Relaxed structures: V2NiAl2B2

Biaxial strain was applied to V2NiAl2B2 in the (001) plane. Positive strain is tensile. Indices refer to the conventional cell of the ordered crystal (Cmmm). The atoms and the rest of the lattice relaxed, so that the only stress is the imposed one.

V2NiAl2B2 (Cmmm), relaxed in r2SCAN (VASP):
{"group": "Cmmm", "cell": {"a": 2.958, "b": 16.655, "c": 3.015}, "sites": [["Al", "4j", 0, 0.4177, 0.5], ["B", "4j", 0, 0.2786, 0.5], ["Ni", "2a", 0, 0, 0], ["V", "4i", 0, 0.1801, 0]]}

V2NiAl2B2 (Cmmm), -1% biaxial strain in the (001) plane, relaxed in r2SCAN (VASP):
{"group": "Cmmm", "cell": {"a": 2.929, "b": 16.488, "c": 3.037}, "sites": [["Al", "4j", 0, 0.4179, 0.5], ["B", "4j", 0, 0.2789, 0.5], ["Ni", "2a", 0, 0, 0], ["V", "4i", 0, 0.1797, 0]]}

V2NiAl2B2 (Cmmm), -1% biaxial strain in the (001) plane, relaxed in PBEsol (Quantum ESPRESSO):
{"group": "Cmmm", "cell": {"a": 2.926, "b": 16.439, "c": 3.025}, "sites": [["Al", "4j", 0, 0.4176, 0.5], ["B", "4j", 0, 0.2788, 0.5], ["Ni", "2a", 0, 0, 0], ["V", "4i", 0, 0.1801, 0]]}

V2NiAl2B2 (Cmmm), -2% biaxial strain in the (001) plane, relaxed in r2SCAN (VASP):
{"group": "Cmmm", "cell": {"a": 2.899, "b": 16.322, "c": 3.061}, "sites": [["Al", "4j", 0, 0.4182, 0.5], ["B", "4j", 0, 0.2792, 0.5], ["Ni", "2a", 0, 0, 0], ["V", "4i", 0, 0.1793, 0]]}

V2NiAl2B2 (Cmmm), -2% biaxial strain in the (001) plane, relaxed in PBEsol (Quantum ESPRESSO):
{"group": "Cmmm", "cell": {"a": 2.897, "b": 16.273, "c": 3.05}, "sites": [["Al", "4j", 0, 0.4178, 0.5], ["B", "4j", 0, 0.2791, 0.5], ["Ni", "2a", 0, 0, 0], ["V", "4i", 0, 0.1797, 0]]}

V2NiAl2B2 (Cmmm), -3% biaxial strain in the (001) plane, relaxed in r2SCAN (VASP):
{"group": "Cmmm", "cell": {"a": 2.87, "b": 16.155, "c": 3.088}, "sites": [["Al", "4j", 0, 0.4184, 0.5], ["B", "4j", 0, 0.2795, 0.5], ["Ni", "2a", 0, 0, 0], ["V", "4i", 0, 0.1789, 0]]}

V2NiAl2B2 (Cmmm), -3% biaxial strain in the (001) plane, relaxed in PBEsol (Quantum ESPRESSO):
{"group": "Cmmm", "cell": {"a": 2.867, "b": 16.107, "c": 3.077}, "sites": [["Al", "4j", 0, 0.4181, 0.5], ["B", "4j", 0, 0.2794, 0.5], ["Ni", "2a", 0, 0, 0], ["V", "4i", 0, 0.1793, 0]]}

V2NiAl2B2 (Cmmm), -3% biaxial strain in the (001) plane, other dimensions held, relaxed in r2SCAN (VASP):
{"group": "Cmmm", "cell": {"a": 2.87, "b": 16.155, "c": 3.016}, "sites": [["Al", "4j", 0, 0.4184, 0.5], ["B", "4j", 0, 0.2795, 0.5], ["Ni", "2a", 0, 0, 0], ["V", "4i", 0, 0.1787, 0]]}

V2NiAl2B2 (Cmmm), -3% biaxial strain in the (001) plane, other dimensions held, relaxed in PBEsol (Quantum ESPRESSO):
{"group": "Cmmm", "cell": {"a": 2.867, "b": 16.107, "c": 3.003}, "sites": [["Al", "4j", 0, 0.418, 0.5], ["B", "4j", 0, 0.2794, 0.5], ["Ni", "2a", 0, 0, 0], ["V", "4i", 0, 0.179, 0]]}
